Relaxed crystal structures

Ag2Cr3NbS8 (C2), relaxed in r2SCAN:
{"group": "C2", "cell": {"a": 12.442, "b": 7.29, "c": 7.246, "beta": 124.69}, "sites": [["Ag", "4c", 0.1299, 0, 0.8757], ["Cr", "2a", 0, 0.4802, 0], ["Cr", "4c", 0.2495, 0.2344, 0.4968], ["Nb", "2b", 0, 0.5194, 0.5], ["S", "4c", 0.0082, 0.7189, 0.2501], ["S", "4c", 0.0158, 0.2644, 0.2658], ["S", "4c", 0.2342, 0.4861, 0.2672], ["S", "4c", 0.2386, 0.4804, 0.712]]}

AgFe3Cr2S8 (Imm2), relaxed in r2SCAN:
{"group": "Imm2", "cell": {"a": 7.092, "b": 7.148, "c": 10.107}, "sites": [["Ag", "2a", 0, 0, 0], ["Fe", "2b", 0, 0.5, 0.7469], ["Fe", "4c", 0.255, 0, 0.6265], ["Cr", "4d", 0, 0.2524, 0.3742], ["S", "4c", 0.2353, 0, 0.3815], ["S", "4d", 0, 0.2409, 0.6188], ["S", "4c", 0.2782, 0, 0.8625], ["S", "4d", 0, 0.2714, 0.1403]]}

AgCoCrS3 (P3m1), relaxed in r2SCAN:
{"group": "P3m1", "cell": {"a": 3.577, "c": 9.855}, "sites": [["Cr", "1a", 0, 0, 0], ["S", "1b", "1/3", "2/3", 0.1266], ["Co", "1b", "1/3", "2/3", 0.3578], ["S", "1a", 0, 0, 0.4404], ["Ag", "1a", 0, 0, 0.6857], ["S", "1c", "2/3", "1/3", 0.8636]]}

AgCo3CrS5 (R3m), relaxed in r2SCAN:
{"group": "R3m", "cell": {"a": 3.628, "c": 47.709}, "sites": [["Cr", "3a", 0, 0, 0], ["S", "3a", 0, 0, 0.6924], ["Co", "3a", 0, 0, 0.7401], ["S", "3a", 0, 0, 0.0899], ["Co", "3a", 0, 0, 0.1376], ["S", "3a", 0, 0, 0.4876], ["Co", "3a", 0, 0, 0.5353], ["S", "3a", 0, 0, 0.8853], ["Ag", "3a", 0, 0, 0.9358], ["S", "3a", 0, 0, 0.3055]]}

AgCoCrS3 (R3m), relaxed in r2SCAN:
{"group": "R3m", "cell": {"a": 3.58, "c": 31.017}, "sites": [["Cr", "3a", 0, 0, 0], ["S", "3a", 0, 0, 0.7075], ["Co", "3a", 0, 0, 0.7806], ["S", "3a", 0, 0, 0.1402], ["Ag", "3a", 0, 0, 0.2166], ["S", "3a", 0, 0, 0.2926]]}

AgCo3CrS5 (R3m), relaxed in r2SCAN:
{"group": "R3m", "cell": {"a": 3.632, "c": 49.087}, "sites": [["Cr", "3a", 0, 0, 0], ["S", "3a", 0, 0, 0.3586], ["Co", "3a", 0, 0, 0.4047], ["S", "3a", 0, 0, 0.7539], ["Co", "3a", 0, 0, 0.8], ["S", "3a", 0, 0, 0.1496], ["Co", "3a", 0, 0, 0.1958], ["S", "3a", 0, 0, 0.5452], ["Ag", "3a", 0, 0, 0.5933], ["S", "3a", 0, 0, 0.6413]]}

AgCo3CrSe5 (Cm), relaxed in r2SCAN:
{"group": "Cm", "cell": {"a": 6.625, "b": 3.865, "c": 17.4, "beta": 97.48}, "sites": [["Ag", "2a", 0, 0, 0], ["Co", "2a", 0.1867, 0, 0.5675], ["Co", "2a", 0.3834, 0, 0.1918], ["Co", "2a", 0.7869, 0, 0.38], ["Cr", "2a", 0.6073, 0, 0.7814], ["Se", "2a", 0.0336, 0, 0.1436], ["Se", "2a", 0.2447, 0, 0.7058], ["Se", "2a", 0.4353, 0, 0.3311], ["Se", "2a", 0.8375, 0, 0.5189], ["Se", "2a", 0.9673, 0, 0.8569]]}

AgFe3CrSe5 (Cm), relaxed in r2SCAN:
{"group": "Cm", "cell": {"a": 6.6, "b": 3.951, "c": 17.062, "beta": 98.51}, "sites": [["Ag", "2a", 0, 0, 0], ["Fe", "2a", 0.2055, 0, 0.5988], ["Fe", "2a", 0.4876, 0, 0.4004], ["Fe", "2a", 0.778, 0, 0.2022], ["Cr", "2a", 0.9401, 0, 0.8187], ["Se", "2a", 0.0948, 0, 0.1497], ["Se", "2a", 0.2467, 0, 0.7422], ["Se", "2a", 0.5256, 0, 0.5451], ["Se", "2a", 0.6332, 0, 0.9007], ["Se", "2a", 0.8076, 0, 0.3474]]}

AgFe3CrSe5 (Cm), relaxed in r2SCAN:
{"group": "Cm", "cell": {"a": 34.16, "b": 3.931, "c": 6.545, "beta": 91.84}, "sites": [["Ag", "2a", 0, 0, 0], ["Ag", "2a", 0.4934, 0, 0.3364], ["Fe", "2a", 0.2139, 0, 0.5822], ["Fe", "2a", 0.3149, 0, 0.9295], ["Fe", "2a", 0.4097, 0, 0.3461], ["Fe", "2a", 0.7152, 0, 0.0754], ["Fe", "2a", 0.8124, 0, 0.439], ["Fe", "2a", 0.9142, 0, 0.7968], ["Cr", "2a", 0.1057, 0, 0.1886], ["Cr", "2a", 0.6045, 0, 0.6939], ["Se", "2a", 0.0666, 0, 0.8491], ["Se", "2a", 0.1432, 0, 0.5365], ["Se", "2a", 0.2435, 0, 0.9173], ["Se", "2a", 0.3393, 0, 0.2803], ["Se", "2a", 0.4464, 0, 0.6637], ["Se", "2a", 0.5674, 0, 0.3453], ["Se", "2a", 0.6446, 0, 0.0329], ["Se", "2a", 0.741, 0, 0.4186], ["Se", "2a", 0.8429, 0, 0.7769], ["Se", "2a", 0.9332, 0, 0.1597]]}

AgCo3CrSe5 (Pm), relaxed in r2SCAN:
{"group": "Pm", "cell": {"a": 6.604, "b": 3.864, "c": 16.947, "beta": 98.58}, "sites": [["Ag", "1a", 0, 0, 0], ["Ag", "1b", 0.3498, 0.5, 0.0145], ["Co", "1a", 0.2321, 0, 0.6431], ["Co", "1a", 0.4909, 0, 0.4488], ["Co", "1a", 0.9439, 0, 0.8321], ["Co", "1b", 0.4756, 0.5, 0.8377], ["Co", "1b", 0.7273, 0.5, 0.6404], ["Co", "1b", 0.9922, 0.5, 0.4486], ["Cr", "1a", 0.7547, 0, 0.2279], ["Cr", "1b", 0.259, 0.5, 0.2294], ["Se", "1a", 0.0629, 0, 0.1508], ["Se", "1a", 0.1783, 0, 0.4999], ["Se", "1a", 0.4499, 0, 0.3071], ["Se", "1a", 0.6502, 0, 0.8966], ["Se", "1a", 0.911, 0, 0.6901], ["Se", "1b", 0.1425, 0.5, 0.8773], ["Se", "1b", 0.4168, 0.5, 0.6944], ["Se", "1b", 0.5603, 0.5, 0.15], ["Se", "1b", 0.6774, 0.5, 0.4982], ["Se", "1b", 0.9481, 0.5, 0.306]]}
